Relaxed structures from a DFT study of the recoil ejection of N from the surface of bare ZrN(100)

They can include metastable forms, forms that only their symmetry keeps from distorting, and reference structures, such as a clean host or a free molecule. Many lattices were held, and may come from another functional. Learned potentials proposed many of the starting structures, and made any amorphous part.

A slab (32 N and 32 Zr atoms), relaxed in r2SCAN with the first 32 atoms held:
64
Lattice="9.1544 0 0 0 9.1544 0 0 0 20.9" pbc="T T F"
N 0 0 2
Zr 2.289 0 2
N 4.577 0 2
Zr 6.866 0 2
Zr 0 2.289 2
N 2.289 2.289 2
Zr 4.577 2.289 2
N 6.866 2.289 2
N 0 4.577 2
Zr 2.289 4.577 2
N 4.577 4.577 2
Zr 6.866 4.577 2
Zr 0 6.866 2
N 2.289 6.866 2
Zr 4.577 6.866 2
N 6.866 6.866 2
Zr 0 0 4.289
N 2.289 0 4.289
Zr 4.577 0 4.289
N 6.866 0 4.289
N 0 2.289 4.289
Zr 2.289 2.289 4.289
N 4.577 2.289 4.289
Zr 6.866 2.289 4.289
Zr 0 4.577 4.289
N 2.289 4.577 4.289
Zr 4.577 4.577 4.289
N 6.866 4.577 4.289
N 0 6.866 4.289
Zr 2.289 6.866 4.289
N 4.577 6.866 4.289
Zr 6.866 6.866 4.289
N 0 0 6.611
Zr 2.289 0 6.612
N 4.577 0 6.611
Zr 6.866 0 6.612
Zr 0 2.289 6.612
N 2.288 2.288 6.611
Zr 4.577 2.289 6.612
N 6.866 2.288 6.611
N 0 4.577 6.611
Zr 2.288 4.577 6.612
N 4.577 4.577 6.611
Zr 6.866 4.577 6.612
Zr 0 6.866 6.612
N 2.288 6.866 6.611
Zr 4.577 6.866 6.612
N 6.866 6.866 6.611
Zr 0 0 8.817
Zr 4.577 0 8.817
Zr 2.289 2.289 8.817
Zr 6.866 2.289 8.817
Zr 0 4.577 8.817
Zr 4.577 4.577 8.817
Zr 2.289 6.866 8.817
Zr 6.866 6.866 8.817
N 2.289 0 8.953
N 6.866 0 8.953
N 0 2.289 8.953
N 4.577 2.289 8.953
N 2.289 4.577 8.953
N 6.866 4.577 8.953
N 0 6.866 8.953
N 4.577 6.866 8.953
